Relaxed structures: amorphous Ga64Zn19Si17 oxide

A learned potential made each cell by melting and quenching, and DFT then relaxed it at 0 K.

A cell of the glass, with its volume free (Ga26O61Si7Zn8), relaxed in r2SCAN+rVV10:
102
Lattice="10.6952 0 0 0 10.6952 0 0 0 10.6952" pbc="T T T"
Ga 3.307 7.446 0.179
Ga 6.601 1.893 0.284
O 9.507 6.697 0.288
O 1.544 7.022 0.437
Zn 9.784 0.068 0.562
Ga 4.714 9.852 0.655
Ga 1.344 5.202 0.823
Ga 7.775 8.469 0.79
O 8.337 1.363 1.001
Ga 4.528 4.641 1.011
O 6.474 9.754 1.335
Ga 9.308 3.097 1.359
O 3.415 0.198 1.592
Ga 1.686 10.352 1.625
O 2.828 4.57 1.681
O 3.695 8.232 1.825
O 7.966 4.389 1.901
O 10.597 4.759 1.86
O 0.283 0.732 1.99
Ga 9.057 5.964 2.009
O 8.946 9.503 2.036
O 6.262 1.935 2.197
O 7.475 7.114 2.187
Ga 7.479 0.237 2.49
O 5.207 4.878 2.73
O 1.263 8.801 2.693
Zn 4.572 1.087 2.877
Ga 6.612 3.654 2.933
O 9.745 2.678 3.135
Si 2.68 8.055 3.128
O 9.893 6.897 3.42
Ga 10.013 8.739 3.359
O 3.902 2.671 3.591
O 2.533 6.549 3.595
Zn 0.139 4.203 3.727
Ga 3.439 4.935 3.661
Ga 10.493 1.103 3.843
Si 7.062 7.415 3.766
O 5.557 10.407 3.815
O 5.472 7.7 3.868
O 8.126 0.645 4.174
O 1.664 1.164 4.336
O 7.882 8.692 4.339
O 3.298 9.011 4.342
O 1.925 3.92 4.36
Si 2.614 2.461 4.522
Si 4.911 9.097 4.518
O 10.415 10.029 4.596
O 6.958 3.428 4.68
O 7.45 6.175 4.763
Zn 9.352 6.377 5.284
Ga 8.023 2.134 5.385
O 10.228 4.675 5.516
O 4.202 5.014 5.531
Ga 7.267 10.068 5.537
O 9.939 2.037 5.628
Zn 6.212 4.993 5.608
O 3.143 2.136 6.033
O 5.518 9.176 6.029
Zn 2.252 0.332 6.279
O 10.395 7.718 6.259
O 6.843 1.066 6.363
Ga 10.21 9.617 6.399
Si 10.123 3.415 6.545
O 8.46 9.606 6.93
Ga 4.324 3.166 6.98
O 1.811 6.416 7.019
O 8.597 3.414 7.115
Ga 3.497 5.875 7.053
O 5.887 4.089 7.307
O 0.655 10.664 7.31
Si 0.397 6.937 7.539
O 3.136 9.764 7.467
O 0.651 3.279 7.595
O 4.817 6.972 7.882
Ga 4.675 8.93 7.907
O 3.138 4.238 8.038
Ga 6.218 0.879 8.077
O 4.599 1.746 8.128
O 9.951 5.906 8.071
Ga 7.323 3.626 8.401
O 6.157 9.839 8.51
O 0.622 8.064 8.686
Zn 7.921 9.014 8.662
Si 1.736 3.631 8.756
Zn 1.696 9.815 8.757
O 7.225 1.982 9.195
O 7.386 5.227 9.285
Ga 5.953 6.418 9.343
O 2.237 2.316 9.591
Ga 9.303 5.311 9.681
O 1.17 4.747 9.756
Ga 4.004 2.031 9.858
O 6.968 7.789 9.938
O 3.993 8.85 9.922
O 9.129 9.226 10.201
O 9.36 3.591 10.272
Ga 0.056 8.107 10.442
O 5.173 0.756 10.491
O 4.541 6.076 10.541
O 1.056 9.767 10.643
O 5.193 3.304 10.657

A cell of the glass, with its volume free (Ga26O60Si7Zn7), relaxed in r2SCAN+rVV10:
100
Lattice="10.6181 0 0 0 10.6181 0 0 0 10.6181" pbc="T T T"
O 7.366 4.367 0.135
Ga 9.399 6.715 0.099
Zn 3.262 8.505 0.166
O 0.502 7.119 0.435
Ga 6.79 1.274 0.636
Zn 1.713 5.72 0.835
O 1.712 9.575 0.873
O 9.743 3.641 1
Ga 10.615 8.926 0.986
Ga 9.711 1.561 1.242
O 5.198 5.668 1.296
O 8.243 6.421 1.538
Ga 2.899 2.669 1.553
Zn 6.022 9.227 1.615
O 4.416 8.292 1.72
Ga 8.289 4.562 1.811
O 5.625 0.506 1.911
O 4.651 3.134 1.92
O 1.95 4.182 2.048
O 8.009 1.493 2.25
O 9.985 10.29 2.163
Si 5.344 4.49 2.441
O 2.15 6.83 2.552
O 2.906 1.226 2.714
O 0.232 1.929 2.718
Ga 0.317 3.719 2.661
Zn 1.274 0.205 2.834
Ga 3.998 6.937 2.833
O 10.313 7.873 2.834
O 6.882 4.163 2.916
O 7.498 8.965 2.893
Ga 8.528 7.46 3.044
Ga 8.484 10.494 3.206
Ga 4.613 1.036 3.32
O 9.698 4.926 3.268
Si 1.128 7.616 3.565
O 4.595 5.322 3.665
O 1.767 9.138 3.814
Zn 7.555 2.414 4.049
O 5.614 2.198 4.404
O 4.006 7.533 4.633
O 8.092 6.731 4.712
O 8.564 0.648 4.843
O 4.536 10.413 4.778
O 0.867 6.826 4.939
Ga 9.048 5.131 4.978
Ga 3.24 9.173 4.961
O 8.396 3.485 5.331
O 3.274 2.723 5.375
Ga 4.558 5.941 5.623
Si 4.861 2.838 5.722
O 0.584 3.122 5.886
O 1.747 0.723 5.963
O 7.472 9.489 5.992
O 5.337 4.319 6.095
Ga 7.412 7.661 6.199
O 10.262 9.649 6.184
Si 1.937 2.354 6.271
Zn 5.77 10.572 6.269
Si 8.821 10.47 6.375
Ga 1.662 7.029 6.577
O 2.209 8.899 6.553
O 9.7 5.179 6.721
O 5.729 7.082 6.669
Ga 9.5 3.133 6.833
O 3.089 5.924 6.777
Si 1.085 10.12 6.816
O 5.419 1.897 6.978
O 9.306 1.291 7.081
O 8.495 7.388 7.646
O 2.426 2.597 7.796
Si 9.695 6.319 7.874
O 5.507 9.599 7.939
O 0.504 7.036 7.954
O 7.854 3.439 8.085
O 8.508 10.087 8.201
Ga 5.139 7.8 8.31
Ga 6.067 3.118 8.356
O 0.917 10.534 8.365
Zn 3.408 5.428 8.644
O 10.324 2.916 8.788
Ga 9.617 0.869 8.925
O 5.208 4.673 8.951
Ga 1.505 3.192 9.247
Ga 5.144 0.137 9.35
O 9.348 5.56 9.305
O 3.736 7.281 9.321
Ga 7.712 8.892 9.358
O 6.539 7.357 9.557
Ga 8.773 3.623 9.712
O 5.694 1.851 9.754
O 2.042 4.823 9.797
O 3.505 10.21 9.772
Ga 1.805 0.263 10.081
O 8.388 1.74 10.306
Ga 6.085 5.64 10.267
O 6.598 10.027 10.447
O 10.581 0.618 10.489
O 2.218 2.059 10.567
O 9.053 8.536 10.575

A cell of the glass, with its volume free (Ga26O61Si7Zn8), relaxed in r2SCAN+rVV10:
102
Lattice="10.6444 0 0 0 10.6444 0 0 0 10.6444" pbc="T T T"
O 3.146 9.218 0.07
O 8.821 9.632 0.143
O 2.509 1.776 0.246
Zn 6.744 3.483 0.242
Si 10.064 10.624 0.414
O 9.498 1.518 0.611
O 0.407 6.927 0.617
Ga 1.972 6.058 1.036
O 9.745 4.098 1.161
O 5.366 8.553 1.346
Zn 7.367 8.943 1.338
O 3.525 6.818 1.629
O 6.758 2.206 1.716
O 6.484 4.822 1.702
Zn 8.38 5.473 1.714
Ga 5.447 6.531 1.775
O 0.011 10.169 1.832
Ga 3.403 8.721 1.896
Ga 2.859 1.913 2.012
Ga 8.382 1.543 2.12
O 7.432 7.159 2.302
O 1.798 4.775 2.367
O 3.507 0.217 2.467
Ga 0.242 3.781 2.576
O 4.028 3.238 2.672
O 7.921 10.469 2.73
Ga 5.855 3.403 2.809
O 1.759 8.493 2.806
O 1.252 2.246 3.028
Si 0.341 9.16 3.048
O 9.307 2.414 3.522
O 9.961 7.952 3.499
O 4.892 5.764 3.621
Ga 3.209 4.737 3.709
O 10.005 4.909 3.815
O 4.185 8.837 3.775
Ga 8.188 7.559 3.945
Si 4.163 10.479 3.907
O 5.674 0.401 4.029
Si 7.178 10.418 4.21
Ga 0.103 1.437 4.279
O 6.797 3.747 4.346
O 0.355 10.27 4.283
Ga 8.593 4.016 4.633
O 2.375 6.221 4.56
Zn 0.485 6.364 4.595
O 7.144 8.866 4.646
Ga 3.661 7.458 4.939
O 7.813 6.023 4.99
O 3.213 0.421 5.084
Ga 5.996 5.451 5.141
O 7.982 0.684 5.277
O 3.484 3.797 5.308
Zn 1.676 9.981 5.696
O 5.214 7.038 5.911
O 0.245 1.956 6.027
O 10.229 6.918 6.187
O 2.835 8.52 6.209
O 8.933 3.695 6.515
O 5.699 4.274 6.637
Si 4.119 3.78 6.76
Zn 8.463 6.632 6.791
O 5.696 10.24 6.811
Zn 3.96 0.486 6.856
O 0.922 4.402 6.945
Ga 7.319 0.532 6.978
Si 10.505 3.213 6.986
Ga 5.862 8.398 6.988
O 0.384 9.734 7.064
O 7.637 8.29 7.39
O 3.992 2.319 7.52
Ga 0.254 7.997 7.456
O 6.67 2.07 7.754
Ga 7.341 3.807 7.767
O 3.509 4.88 7.86
O 7.356 5.668 8.017
Zn 10.463 0.561 8.102
Ga 2.982 8.517 8.056
O 8.565 0.104 8.247
O 1.701 7.197 8.341
O 2.815 10.379 8.282
Ga 1.644 5.298 8.393
O 10.437 2.534 8.499
O 4.71 8.153 8.511
Ga 5.214 1.791 8.922
O 9.772 7.782 8.968
Ga 8.312 9.101 8.998
O 10.515 5.187 9.307
O 8.028 3.565 9.526
Ga 4.196 4.892 9.649
Ga 6.949 6.55 9.555
O 5.28 0.293 9.868
O 5.128 3.349 9.872
O 6.86 8.375 9.929
O 0.529 10.586 9.892
Ga 9.763 3.44 10.04
Ga 2.433 0.171 10.066
O 2.447 5.099 10.147
Si 10.032 6.568 10.073
Ga 5.052 9.133 10.145
O 5.387 6.086 10.387
O 8.512 6.308 10.594

A cell of the glass, with its volume free (Ga26O61Si7Zn8), relaxed in r2SCAN+rVV10:
102
Lattice="10.8258 0 0 0 10.8258 0 0 0 10.8258" pbc="T T T"
Ga 3.947 6.89 0.18
Si 6.937 2.115 0.306
Si 3.101 3.982 0.27
O 5.536 1.274 0.36
O 6.684 3.712 0.367
O 2.458 7.862 0.508
O 1.555 4.391 0.572
O 8.05 9.414 0.583
O 3.184 0.067 0.857
O 9.87 4.517 0.87
O 4.083 5.192 0.907
O 5.323 7.925 0.997
O 3.483 2.679 1.14
Si 4.184 1.232 1.259
Zn 8.823 6.147 1.345
O 10.384 7.273 1.377
O 7.936 1.648 1.452
Zn 5.781 4.763 1.797
Ga 0.4 4.412 2.112
Ga 8.499 9.735 2.33
O 7.328 5.753 2.453
O 0.294 2.627 2.731
O 9.743 0.189 2.788
O 4.673 0.991 2.808
Ga 9.118 1.932 2.828
Ga 5.289 8.559 2.828
Ga 10.808 7.381 3.15
O 6.876 9.416 3.221
O 5.959 3.673 3.405
O 9.176 8.326 3.428
O 0.633 5.655 3.479
O 3.799 9.246 3.614
O 9.033 3.551 3.757
O 1.768 0.851 3.907
Ga 5.917 1.948 3.933
Ga 7.518 4.673 3.947
Si 1.296 2.415 4.036
O 2.488 3.467 4.019
O 5.884 7.24 4.118
O 0.946 8.642 4.074
Zn 0.191 10.415 4.129
Ga 3.493 0.148 4.213
O 7.618 1.289 4.295
Ga 7.636 7.902 4.369
O 3.181 6.779 4.648
Zn 2.185 5.158 4.814
O 8.434 6.206 4.885
Ga 2.42 8.408 5.125
O 4.642 1.373 5.219
O 0.358 2.644 5.416
Ga 4.779 6.912 5.512
Ga 9.351 3.348 5.63
O 7.433 3.883 5.718
O 9.789 10.462 5.686
O 2.804 10.106 5.816
Ga 8.242 0.644 5.913
O 7.754 8.639 6.13
Si 9.142 6.117 6.379
O 10.112 4.815 6.468
O 10.248 7.319 6.525
O 4.979 5.487 6.587
Si 4.115 1.85 6.693
Ga 9.529 8.984 6.72
O 2.517 1.919 6.754
O 4.944 8.307 6.814
O 8.969 2.053 6.95
O 2.21 4.802 6.904
Ga 6.678 4.858 7.044
O 2.14 7.786 6.963
O 6.954 0.175 7.133
Ga 1.252 3.223 7.088
O 5.014 3.028 7.286
Ga 6.461 9.22 7.352
O 7.961 6.141 7.474
Zn 1.011 6.303 7.499
Ga 2.646 10.663 7.577
O 4.369 0.626 7.765
O 0.935 0.119 8.06
Ga 3.59 7.941 8.066
Ga 4.192 4.736 8.205
Zn 6.07 1.535 8.288
O 9.576 9.417 8.508
Ga 9.438 2.32 8.73
O 0.388 3.091 8.715
O 6.071 4.632 8.762
O 3.209 9.476 8.993
O 4.02 6.543 9.163
O 6.632 9.162 9.182
Si 10.747 10.385 9.151
O 8.961 4.02 9.301
O 0.419 6.146 9.309
O 3.319 3.798 9.521
O 7.44 1.663 9.61
O 9.826 0.783 9.732
Zn 8.081 10.491 9.761
Ga 7.455 4.861 9.89
Ga 10.749 4.515 9.994
O 0.649 9.555 10.351
O 7.679 6.524 10.586
Zn 0.575 7.479 10.647
Ga 6.881 8.15 10.715
Ga 2.487 9.593 10.698

A cell of the glass, with its volume free (Ga26O61Si7Zn8), relaxed in r2SCAN+rVV10:
102
Lattice="10.7803 0 0 0 10.7803 0 0 0 10.7803" pbc="T T T"
O 3.848 5.151 0.138
O 7.649 0.409 0.242
Ga 6.069 7.583 0.253
O 6.516 5.795 0.437
Ga 5.938 0.946 0.725
O 2.097 2.111 0.676
Zn 4.193 3.199 0.723
O 0.897 8.082 0.788
O 8.261 3.862 0.879
O 10.15 1.348 1.027
O 9.397 6.855 0.954
Zn 0.588 10.497 1.044
O 4.234 7.552 1.05
O 5.293 9.996 1.198
Ga 0.502 2.911 1.321
O 5.978 2.518 1.648
Si 3.834 6.009 1.591
Ga 9.237 5.226 1.801
Si 10.339 7.94 1.795
Ga 3.656 9.22 1.813
O 2.331 10.431 1.819
O 9.84 9.473 1.868
Zn 8.66 0.363 2.042
O 6.863 7.75 2.05
O 2.383 6.159 2.177
O 0.052 4.472 2.291
Ga 2.636 1.58 2.475
O 3.337 3.338 2.487
Ga 7.336 3.215 2.663
O 4.927 5.522 2.713
Ga 6.202 9.289 2.717
O 0.894 1.998 3.131
O 7.933 5.073 3.101
O 8.693 2.03 3.199
Ga 6.55 6.293 3.169
O 10.678 7.185 3.17
Ga 1.096 5.782 3.341
O 7.199 10.59 3.388
O 4.55 8.787 3.454
O 4.008 0.94 3.556
Zn 4.438 3.739 3.947
Ga 10.234 2.116 4.252
O 6.305 3.372 4.286
O 6.435 7.055 4.849
O 2.889 6.746 4.883
Si 3.792 0.252 4.965
O 2.714 9.741 5.015
O 0.895 5.149 5.082
Ga 3.91 8.182 5.082
Ga 6.945 10.55 5.242
O 9.409 3.482 5.283
Ga 7.587 3.012 5.497
O 10.564 0.806 5.616
O 3.457 3.951 5.673
O 7.938 9.088 5.7
O 5.141 10.516 5.653
O 8.966 6.597 5.798
O 2.753 1.184 5.902
Ga 10.02 5.15 5.869
Si 7.65 7.513 5.866
O 7.657 1.26 5.981
Ga 1.316 10.662 5.954
Ga 2.51 5.475 6.084
Ga 3.112 2.686 6.948
O 4.357 8.032 6.934
Zn 9.128 0.735 7.04
O 7.434 4.004 7.07
O 1.176 9.43 7.273
O 6.986 7.306 7.382
O 4.854 2.435 7.576
O 10.413 4.665 7.642
O 4.974 5.546 7.798
Si 5.455 7.138 7.789
O 2.355 5.437 7.945
Ga 5.839 3.924 7.993
Zn 3.035 9.075 8.105
Ga 8.886 3.871 8.274
O 1.973 2.757 8.371
O 9.057 10.106 8.353
O 6.287 10.557 8.381
O 3.283 0.107 8.504
O 9.042 2.063 8.531
Ga 10.748 9.549 8.623
Ga 4.938 0.881 8.655
Ga 1.019 4.318 8.92
O 10.569 7.802 9.234
Ga 3.496 6.126 9.325
O 5.038 7.437 9.341
O 8.353 5.217 9.451
O 2.453 7.763 9.466
Ga 7.587 10.082 9.505
Zn 2.309 1.257 9.731
O 6.371 3.565 9.708
O 0.52 0.134 9.782
Zn 8.826 7.075 9.776
Ga 10.049 1.616 9.983
O 7.481 8.365 10.128
O 0.004 3.327 10.216
O 1.113 5.681 10.24
Si 1.054 7.266 10.153
O 4.587 1.55 10.38
Si 7.283 4.583 10.551

A cell of the glass, with its volume free (Ga26O60Si7Zn7), relaxed in r2SCAN+rVV10:
100
Lattice="10.7225 0 0 0 10.7225 0 0 0 10.7225" pbc="T T T"
Si 5.52 5.872 0
O 4.179 0.888 0.063
Ga 10.629 5.632 0.243
Zn 8.022 2.122 0.259
O 5.067 9.205 0.382
O 9.041 9.298 0.635
Ga 3.156 9.92 0.605
O 6.461 7.107 0.69
O 7.104 0.471 0.829
Ga 0.375 1.213 0.889
O 1.193 10.338 0.901
O 4.267 5.639 0.951
O 1.28 5.1 1.23
Ga 0.508 8.655 1.224
Ga 1.948 3.47 1.262
O 9.023 6.144 1.322
Ga 7.688 4.828 1.467
Si 5.777 8.344 1.561
Si 8.057 10.136 1.603
O 8.526 3.248 1.777
O 2.263 8.149 1.762
O 3.629 3.152 1.925
O 0.804 2.345 2.316
O 6.973 9.137 2.317
O 3.715 10.424 2.359
O 6.214 4.634 2.495
Ga 4.215 1.504 2.579
Ga 4.322 4.83 2.611
O 4.739 7.75 2.618
O 9.136 0.086 2.663
O 10.334 8.436 2.938
Si 3.161 7.581 2.97
Ga 9.354 6.805 3.126
O 2.884 5.99 3.327
Zn 9.532 3.433 3.429
O 5.837 1.657 3.558
O 10.385 5.377 3.614
O 7.689 6.865 3.697
Si 10.074 9.925 3.722
O 0.838 10.576 3.839
Ga 6.378 3.437 3.877
O 3.023 1.353 4.044
Ga 2.737 10.203 3.998
Ga 1.241 1.888 4.164
O 4.676 4.034 4.322
Ga 1.325 5.403 4.33
O 2.853 8.405 4.348
O 7.933 3.874 4.656
O 10.251 2.269 4.763
O 1.883 3.705 4.806
O 5.088 6.677 5.106
Ga 6.709 7.387 5.103
O 9.27 9.655 5.051
Zn 5.485 1.17 5.409
Ga 3.53 3.787 5.699
O 6.427 9.152 5.74
O 1.712 6.324 5.88
O 3.848 10.572 5.946
Ga 8.374 4.856 6.121
Ga 3.563 6.802 6.075
O 1.522 1.358 6.153
O 10.173 4.648 6.348
Ga 8.001 10.066 6.282
O 7.159 0.994 6.422
O 8.114 6.732 6.41
O 4.134 2.248 6.497
Ga 0.075 2.766 6.482
Si 2.989 1.074 6.766
O 3.796 5.096 6.928
Ga 4.984 9.399 6.917
O 3.793 8.095 7.335
Ga 0.762 5.534 7.39
O 7.455 3.986 7.488
Si 8.898 7.529 7.687
O 8.605 9.105 7.696
O 9.594 2.104 7.791
Ga 7.721 2.15 7.776
O 10.494 7.185 7.755
O 1.129 3.554 7.895
O 2.912 0.794 8.329
O 5.595 9.835 8.599
Ga 3.505 5.133 8.749
O 1.876 5.996 8.844
O 8.169 6.855 8.994
Zn 7.99 4.919 9.058
Zn 1.317 7.85 9.103
Ga 10.66 2.867 9.237
O 4.917 6.352 9.294
Zn 4.378 8.27 9.275
O 6.893 1.757 9.37
Ga 3.256 2.032 9.612
O 3.996 3.641 9.585
O 9.816 4.494 9.763
O 2.67 8.944 9.835
Ga 5.85 0.284 10.035
O 9.812 1.645 10.436
O 1.567 2.366 10.477
O 6.737 4.766 10.555
O 0.053 7.463 10.623
Zn 8.504 7.653 10.661
